Relaxed point defects in Hf2Al4C5 (R-3m)

Each is one defect in a periodic cell, named by the atoms that it adds and removes. Nearby atoms may have rearranged, and its site needn't be the most stable one. Unless it was free, the lattice is the bulk crystal's, which may come from another functional.

One interstitial Ne atom (Al28C35Hf14Ne), relaxed in r2SCAN with the lattice free:
78
Lattice="-8.3251 -2.8839 0 14.9851 -2.8839 0 24.9752 -4.8065 13.6531" pbc="T T T"
Hf 9.99 -3.857 1.309
Hf -3.342 -3.835 1.31
Hf 0.01 -3.839 1.309
Hf 3.345 -3.84 1.31
Hf 6.65 -3.84 1.309
Hf 13.32 -3.845 1.308
Hf 1.662 -0.977 1.31
C 1.636 -4.791 2.683
C 4.991 -4.767 2.657
C 8.353 -4.789 2.683
C 11.623 -4.829 2.657
C 15.021 -4.823 2.657
C 6.661 -1.956 2.683
C 3.33 -1.923 2.691
Al 13.323 -5.925 3.613
Al 10.003 -5.77 3.612
Al 16.646 -5.756 3.612
Al 6.795 -5.687 3.613
Al 4.987 -2.893 3.612
Al 8.325 -2.884 3.617
Al 11.518 -2.808 3.613
Ne 13.32 -3.845 4.201
C 9.991 -5.774 5.559
C 13.323 -5.81 5.581
C 16.655 -5.765 5.559
C 19.975 -5.765 5.559
C 6.695 -5.744 5.581
C 8.325 -2.884 5.562
C 11.617 -2.866 5.581
Al 16.627 -7.675 5.929
Al 4.991 -4.787 5.933
Al 8.35 -4.794 5.929
Al 11.64 -4.819 5.933
Al 15.004 -4.813 5.933
Al 18.315 -4.806 5.897
Al 21.643 -4.834 5.929
Al 6.671 -5.758 7.742
Al 13.323 -5.782 7.742
Al 26.626 -5.763 7.742
Al 9.992 -5.775 7.762
Al 16.655 -5.763 7.762
Al 19.973 -5.766 7.762
Al 23.31 -5.768 7.771
C 16.641 -7.682 8.088
C 19.977 -7.693 8.072
C 23.322 -7.687 8.088
C 11.658 -4.808 8.072
C 14.985 -4.803 8.072
C 18.315 -4.806 8.082
C 21.642 -4.819 8.088
Al 16.65 -7.687 10.019
Al 19.979 -7.693 10.01
Al 23.313 -7.692 10.019
Al 26.643 -7.69 10.01
Al 14.983 -4.804 10.01
Al 18.315 -4.806 10.02
Al 21.643 -4.808 10.019
C 21.646 -8.65 10.921
C 24.978 -8.651 10.926
C 28.306 -8.653 10.921
C 16.648 -5.766 10.926
C 19.98 -5.77 10.926
C 23.31 -5.768 10.932
C 26.639 -5.768 10.921
Hf 26.642 -9.612 12.299
Hf 29.971 -9.612 12.293
Hf 18.315 -6.731 12.299
Hf 21.644 -6.729 12.293
Hf 24.975 -6.73 12.293
Hf 28.305 -6.729 12.296
Hf 31.634 -6.728 12.299
C 19.977 -7.694 13.623
C 23.308 -7.689 13.632
C 26.645 -7.692 13.623
C 29.969 -7.686 13.623
C 33.3 -7.69 13.626
C 36.633 -7.689 13.632
C 24.975 -4.809 13.632
